Crystal record: AgCo4MnTe7Se (R3m)

This crystal was modelled from AgCr4MnSe8 (F-43m; itself a constructed crystal) by replacing Cr by Co, then replacing 87.5% of the Se by Te in an ordered pattern.

Method
We optimised the atoms and lattice with plane-wave r2SCAN in VASP, keeping the symmetry. For comparison we relaxed it with PBEsol (VASP) and the machine-learned potential MACE-MPA-0.

Computing times, on virtual CPUs of a shared Intel Xeon server
Method | k-points | One run
r2SCAN (VASP) | 6×6×6 | not given
PBEsol (VASP) | 6×6×6 | not given
MACE-MPA-0 | n/a | under 1 s on 1 CPU
PBEsol+DMFT (w2dynamics) | 6×6×6 | 19 min on 16 CPUs
One run is the wall time to compute the 14-atom cell from scratch, at fixed geometry with those k-points, plus any analysis of its bands, orbitals and charges, which differs between methods. DMFT's k-points and times are for primitive cells, which can have fewer atoms, and one run covers its bands and all the iterations of its loop.

r2SCAN tends to overstate a metal's moments. The formation energy's elemental references include antiferromagnetic fcc Mn. The spins were started parallel, and another order may lie lower.

Properties
Property | r2SCAN | PBEsol | MACE-MPA-0
Formation energy (eV/atom) | −0.211 | −0.163 | −0.179
Spin moment per atom (μB) | 0.29 | 0.28 | n/a
Volume per atom (Å³) | 22.88 | 21.71 | 22.68
Bulk modulus (GPa) | n/a | n/a | 61

It has no band gap in r2SCAN, and the states at the Fermi level are mainly Co d and Te p. Dynamical mean-field theory (PBEsol+DMFT in w2dynamics; U = 7.3 eV and J = 0.88 eV on Co d; U = 6 eV and J = 0.76 eV on Mn d; a static U of 3 eV on Se p and 2 eV on Te p) describes the paramagnet at 600 K. Such results depend on U and J, and some true Mott insulators stay metals. The paramagnet is a bad metal, in which d electrons of Mn scatter too strongly to form quasiparticles, so it has no mass enhancement. It has unscreened d moments of up to 3.8 μB.

Stability
At 0 K, MACE-MPA-0 finds no imaginary vibration at the zone centre. Its r2SCAN energy of mixing from AgCo4MnSe8 and AgCo4MnTe8 in the F-43m structure is +12 meV/atom.

Structure
{"space_group": "R3m (No. 160, hexagonal axes)", "abc_angstrom": [7.637, 7.637, 19.022], "angles": [90, 90, 120], "sites": [["Co", "9b", 0.162, 0.324, 0.2071], ["Co", "3a", 0, 0, 0.3733], ["Mn", "3a", 0, 0, 0.7448], ["Te", "9b", 0.0352, 0.5176, 0.1282], ["Te", "3a", 0, 0, 0.606], ["Te", "9b", 0.2909, 0.1455, 0.2864], ["Se", "3a", 0, 0, 0.1482], ["Ag", "3a", 0, 0, 0.0128]]}